Relaxed structures from a DFT study of rock-salt MgO with 2 Be for Mg in 16 formula units; one quasi-random cell, (001) film at +1% biaxial strain

They can include metastable forms, forms that only their symmetry keeps from distorting, and reference structures, such as a clean host or a free molecule. Many lattices were held, and may come from another functional. Learned potentials proposed many of the starting structures, and made any amorphous part.

A crystal, started in the rock salt structure (2 Be, 14 Mg and 16 O atoms), loosely relaxed in PBEsol while clamped as a (001) film:
32
Lattice="4.2793 4.1979 4.1401 4.1978 4.25 -4.1773 -4.2843 4.2549 -4.1823" pbc="T T T"
Mg -0.046 8.51 -8.282
Mg -0.136 6.385 -6.241
O 2.07 6.5 -6.201
Be 2.434 8.062 -5.882
O 2.085 8.401 -4.326
Mg 2.086 10.536 -4.262
O -2.12 4.337 -4.15
O 4.124 6.313 -4.153
O 4.203 10.586 -4.189
O -0.21 6.262 -4.106
Mg 2.078 6.276 -4.118
Be -1.8 5.848 -3.7
O -2.104 6.337 -2.204
O 2.086 10.526 -2.235
O 4.122 4.188 -2.063
Mg 4.256 6.254 -2.124
O 2.058 6.358 -2.089
O -0.009 8.437 -2.113
O 4.229 8.444 -2.099
Mg 2.117 8.481 -2.105
Mg 2.099 4.144 -2.026
O -0.159 4.15 -2.029
Mg 0.003 6.343 -2.031
Mg 4.175 4.192 -0.036
O 2.112 4.342 0.017
O 4.25 6.308 -0.032
Mg 2.126 6.375 0.011
Mg 4.26 8.35 -0.031
O 6.317 8.421 -0.044
Mg 0.103 4.139 0.052
Mg 2.154 4.177 2.036
Mg 4.362 6.233 2.118

A crystal, started in the rock salt structure (2 Be, 14 Mg and 16 O atoms), relaxed in PBEsol while clamped as a (001) film:
32
Lattice="4.2412 4.2013 4.1392 4.2359 4.2465 -4.1764 -4.2462 4.2515 -4.1814" pbc="T T T"
O 2.024 6.571 -6.232
O 0.109 8.48 -6.244
Be 1.712 8.144 -5.929
O 2.03 8.471 -4.363
O 2.126 4.297 -4.223
O -2.099 4.404 -4.174
Mg 2.13 6.358 -4.158
O 4.156 6.389 -4.187
Mg 0.032 4.231 -4.15
O -0.195 6.336 -4.14
Be -1.773 5.909 -3.722
Mg 4.268 6.396 -2.159
Mg 0.075 2.208 -2.054
Mg 2.131 4.217 -2.059
O 0.104 4.269 -2.101
Mg 0.036 6.351 -2.067
O 2.123 6.439 -2.124
O 4.237 8.503 -2.146
Mg 2.111 8.554 -2.135
Mg 4.128 10.557 -2.14
Mg 0.069 4.218 -0.071
O 4.238 6.392 -0.063
Mg 6.364 6.354 -0.119
Mg 0.032 0.085 -0.011
Mg 4.135 4.274 0.023
O 2.131 4.425 -0.015
O -0.008 6.408 -0.05
Mg 2.118 6.456 -0.02
O 2.146 2.153 1.946
O 6.37 6.346 1.907
Mg 2.12 4.251 2.001
O 4.246 4.275 2.052

A crystal, started in the rock salt structure (2 Be, 14 Mg and 16 O atoms), relaxed in r2SCAN+rVV10 while clamped as a (001) film:
32
Lattice="4.221 4.1794 4.118 4.2165 4.226 -4.1572 -4.2254 4.2303 -4.1616" pbc="T T T"
O 2.014 6.535 -6.202
O 0.107 8.437 -6.215
Be 1.694 8.09 -5.888
O 2.02 8.428 -4.339
O 2.118 4.275 -4.203
O -2.087 4.382 -4.161
O 4.132 6.359 -4.17
Mg 0.035 4.209 -4.133
O -0.184 6.304 -4.121
Mg 2.118 6.323 -4.136
Be -1.756 5.872 -3.697
Mg 4.248 6.366 -2.151
Mg 2.122 4.197 -2.05
O 0.106 4.25 -2.094
Mg 0.039 6.322 -2.057
O 2.114 6.406 -2.114
Mg 2.101 8.512 -2.129
O 4.218 8.46 -2.139
Mg 4.106 10.502 -2.134
Mg 0.075 2.199 -2.045
Mg 0.069 4.198 -0.073
Mg 6.335 6.324 -0.121
O -0.007 6.376 -0.051
O 4.218 6.36 -0.065
Mg 0.032 0.086 -0.012
Mg 4.113 4.255 0.023
O 2.121 4.404 -0.017
Mg 2.11 6.425 -0.023
O 2.137 2.146 1.935
O 6.34 6.315 1.894
Mg 2.109 4.232 1.99
O 4.226 4.254 2.04

A crystal, started in the rock salt structure (2 Be, 14 Mg and 16 O atoms), relaxed in LDA while clamped as a (001) film:
32
Lattice="4.1853 4.153 4.0935 4.1795 4.1951 -4.1271 -4.1906 4.2004 -4.1324" pbc="T T T"
O 2.005 6.487 -6.16
O 0.111 8.38 -6.172
Be 1.711 8.059 -5.873
O 2.011 8.371 -4.306
O 2.097 4.244 -4.169
Mg 0.025 4.182 -4.102
O -2.073 4.348 -4.122
O -0.185 6.265 -4.095
Mg 2.095 6.283 -4.109
O 4.106 6.311 -4.136
Be -1.764 5.855 -3.695
O 0.089 4.219 -2.076
Mg 4.211 6.317 -2.129
O 2.094 6.358 -2.096
O 4.18 8.401 -2.115
Mg 2.083 8.45 -2.109
Mg 4.079 10.436 -2.11
Mg 0.066 2.179 -2.031
Mg 2.102 4.169 -2.034
Mg 0.029 6.276 -2.043
Mg 0.061 4.169 -0.066
O 4.182 6.313 -0.057
Mg 6.279 6.28 -0.112
Mg 0.031 0.081 -0.008
Mg 4.086 4.221 0.02
O 2.101 4.364 -0.014
O -0.008 6.331 -0.044
Mg 2.09 6.378 -0.018
O 2.117 2.126 1.926
O 6.284 6.272 1.898
Mg 2.092 4.203 1.983
O 4.19 4.221 2.031
